Relaxed structures: Fd-3m LaPt2(111) on R-3m B6O(0001)

1 cell of LaPt2(111) on 1 of B6O(0001), with [1-10] along [11-20]; the film is strained by −2.6% and −2.6% in the plane and +2.6% along its normal. The learned potential PET-MAD placed the film on the substrate, for up to three pairs of terminations. DFT then relaxed up to 6 Å on each side of the interface, with the rest of the substrate held and the rest of the film rigid, and the same atoms of each slab alone.

The interface (48 B, 6 La, 8 O and 12 Pt atoms), relaxed in r2SCAN+rVV10:
74
Lattice="5.3727 0 0 -2.6864 4.6529 0 0 0 43.2" pbc="T T F"
B 1.869 1.081 7.002
B 3.5 1.081 7
B 2.687 2.494 7.002
O 0.001 3.103 7.747
B -1.255 2.378 7.954
B 1.258 2.377 7.96
B 0 4.554 7.956
B 1.257 0.728 8.617
B 4.118 0.726 8.614
B 2.686 3.203 8.617
O 0 0.001 8.907
B 2.688 0.533 9.649
B 1.805 2.062 9.649
B 3.569 2.062 9.648
B -0.89 2.588 10.956
B 0.89 2.588 10.956
B 0 4.13 10.956
O 0 0 11.787
B 0 1.472 12.014
B -1.412 3.917 12.014
B 1.412 3.917 12.014
B 2.686 0.079 12.66
B 1.412 2.287 12.66
B 3.961 2.287 12.66
O 2.686 1.551 12.887
B 0 2.074 13.718
B -0.89 3.616 13.718
B 0.89 3.616 13.718
B 0 1.028 15.043
B -1.796 4.139 15.043
B 1.796 4.139 15.043
O 2.686 1.551 15.874
B 1.412 0.815 16.101
B 3.961 0.815 16.101
B 2.686 3.023 16.101
B 0 1.63 16.747
B -1.275 3.838 16.747
B 1.275 3.838 16.747
O 0 3.102 16.974
B 0.889 0.513 17.804
B 4.484 0.513 17.805
B 2.686 3.626 17.804
B 1.801 1.039 19.126
B 3.572 1.039 19.127
B 2.687 2.573 19.126
O 0.001 3.101 19.918
B -1.271 2.368 20.188
B 1.272 2.367 20.189
B 0 4.57 20.188
B 1.302 0.75 20.837
B 4.073 0.75 20.837
B 2.687 3.151 20.837
O 0.001 0 21.033
B 2.687 0.461 21.927
B 1.746 2.094 21.925
B 3.63 2.095 21.927
Pt -0.009 3.108 23.206
La 5.368 0.003 23.596
Pt 2.688 0.011 25.458
Pt 1.354 2.32 25.453
Pt 4.02 2.32 25.458
La 5.368 0.003 27.074
Pt 2.68 1.555 27.746
La -0.001 3.101 28.279
Pt 1.347 0.773 30.017
Pt 4.029 0.774 30.009
Pt 2.685 3.101 30.019
La -0.005 3.104 31.714
Pt 5.367 0.004 32.306
La 2.686 1.556 32.876
Pt 0.017 1.56 34.644
Pt -1.336 3.866 34.635
Pt 1.338 3.885 34.649
La 2.675 1.563 36.194

The slab of R-3m B6O(0001) alone (48 B and 8 O atoms), relaxed in r2SCAN+rVV10:
56
Lattice="5.3727 0 0 -2.6864 4.6529 0 0 0 28" pbc="T T F"
B 1.869 1.081 6.62
B 3.5 1.081 6.619
B 2.687 2.494 6.621
O 0.001 3.103 7.366
B -1.255 2.378 7.573
B 1.258 2.377 7.578
B 0 4.554 7.575
B 1.257 0.728 8.236
B 4.118 0.726 8.232
B 2.686 3.203 8.236
O 0 0.001 8.525
B 2.688 0.533 9.268
B 1.805 2.062 9.268
B 3.569 2.062 9.266
B -0.89 2.588 10.575
B 0.89 2.588 10.575
B 0 4.13 10.575
O 0 0 11.406
B 0 1.472 11.633
B -1.412 3.917 11.633
B 1.412 3.917 11.633
B 2.686 0.079 12.279
B 1.412 2.287 12.279
B 3.961 2.287 12.279
O 2.686 1.551 12.506
B 0 2.074 13.337
B -0.89 3.616 13.337
B 0.89 3.616 13.337
B 0 1.028 14.662
B -1.796 4.139 14.662
B 1.796 4.139 14.662
O 2.686 1.551 15.493
B 1.412 0.815 15.719
B 3.961 0.815 15.719
B 2.686 3.023 15.719
B 0 1.63 16.366
B -1.275 3.838 16.366
B 1.275 3.838 16.366
O 0 3.102 16.593
B 0.889 0.513 17.423
B 4.483 0.514 17.423
B 2.686 3.626 17.423
B 3.573 1.04 18.75
B 1.8 1.04 18.75
B 2.686 2.575 18.751
O 0 3.103 19.54
B -1.264 2.373 19.807
B 1.264 2.373 19.806
B 0 4.562 19.807
B 1.266 0.733 20.46
B 4.105 0.732 20.458
B 2.685 3.191 20.46
O -0.001 0.001 20.672
B 2.687 0.594 21.427
B 1.85 2.034 21.43
B 3.517 2.03 21.428

The strained slab of Fd-3m LaPt2(111) alone (6 La and 12 Pt atoms), relaxed in r2SCAN+rVV10:
18
Lattice="5.3727 0 0 -2.6864 4.6529 0 0 0 26.88" pbc="T T F"
Pt 0.008 3.106 6.963
La 0.014 0 7.233
Pt -1.334 2.33 9.208
Pt 1.346 2.334 9.213
Pt 0.002 4.652 9.209
La 0.006 0.003 10.789
Pt 2.7 1.55 11.467
La 0.019 3.095 12.056
Pt 1.356 0.772 13.759
Pt 4.039 0.773 13.75
Pt 2.695 3.1 13.761
La 0.005 3.103 15.456
Pt 0.004 0.003 16.048
La 2.696 1.554 16.617
Pt 0.026 1.559 18.385
Pt -1.327 3.865 18.377
Pt 1.348 3.884 18.391
La 2.685 1.562 19.936

The interface (48 B, 6 La, 8 O and 12 Pt atoms), relaxed in r2SCAN+rVV10:
74
Lattice="5.3727 0 0 -2.6864 4.6529 0 0 0 43.2" pbc="T T F"
B 3.5 1.081 7.449
B 1.869 1.081 7.45
B 2.687 2.494 7.451
O 0.001 3.103 8.196
B -1.255 2.378 8.403
B 1.258 2.377 8.408
B 0 4.554 8.404
B 1.257 0.728 9.065
B 4.118 0.726 9.062
B 2.686 3.203 9.065
O 0 0.001 9.355
B 2.688 0.533 10.098
B 1.805 2.062 10.098
B 3.569 2.062 10.096
B -0.89 2.588 11.405
B 0.89 2.588 11.405
B 0 4.13 11.405
O 0 0 12.236
B 0 1.472 12.463
B -1.412 3.917 12.463
B 1.412 3.917 12.463
B 2.686 0.079 13.109
B 1.412 2.287 13.109
B 3.961 2.287 13.109
O 2.686 1.551 13.336
B 0 2.074 14.167
B -0.89 3.616 14.167
B 0.89 3.616 14.167
B 0 1.028 15.491
B -1.796 4.139 15.491
B 1.796 4.139 15.491
O 2.686 1.551 16.322
B 1.412 0.815 16.549
B 3.961 0.815 16.549
B 2.686 3.023 16.549
B 0 1.63 17.195
B -1.275 3.838 17.195
B 1.275 3.838 17.195
O 0 3.102 17.422
B 0.889 0.513 18.253
B 4.483 0.513 18.252
B 2.686 3.626 18.253
B 1.799 1.037 19.576
B 3.575 1.037 19.576
B 2.687 2.575 19.576
O 0.001 3.1 20.36
B -1.269 2.368 20.636
B 1.27 2.368 20.636
B 0.001 4.567 20.636
B 1.298 0.748 21.274
B 4.075 0.748 21.274
B 2.687 3.153 21.275
O -2.686 4.652 21.459
B 2.688 0.457 22.38
B 1.74 2.096 22.379
B 3.634 2.096 22.38
Pt -0.002 3.1 23.596
La 2.686 4.649 24.037
La 2.671 1.554 25.075
Pt -0.021 1.568 26.717
Pt -1.346 3.869 26.72
Pt 1.309 3.871 26.711
La 2.667 1.549 28.439
Pt 2.66 4.649 29.014
La -0.024 3.102 29.614
Pt 1.32 0.775 31.308
Pt 4.005 0.775 31.318
Pt 2.666 3.104 31.317
La -0.029 3.098 33.051
Pt 2.657 1.548 33.561
La 2.656 4.651 34.62
Pt 1.294 2.339 35.814
Pt 4.016 2.339 35.816
Pt -0.029 4.637 35.818

The strained slab of Fd-3m LaPt2(111) alone (6 La and 12 Pt atoms), relaxed in r2SCAN+rVV10:
18
Lattice="5.3727 0 0 -2.6864 4.6529 0 0 0 25.6" pbc="T T F"
La 2.675 4.628 6.827
Pt -0.011 3.076 7.432
La 2.671 1.531 8.109
Pt -0.023 1.532 9.75
Pt -1.37 3.865 9.731
Pt 1.324 3.865 9.745
La 2.671 1.532 11.483
Pt 2.662 4.636 12.059
La -0.022 3.087 12.648
Pt 1.321 0.761 14.341
Pt 4.007 0.76 14.352
Pt 2.668 3.09 14.35
La -0.027 3.084 16.084
Pt 2.659 1.533 16.595
La 2.658 4.637 17.654
Pt 1.296 2.324 18.847
Pt 4.018 2.325 18.849
Pt -0.028 4.623 18.851
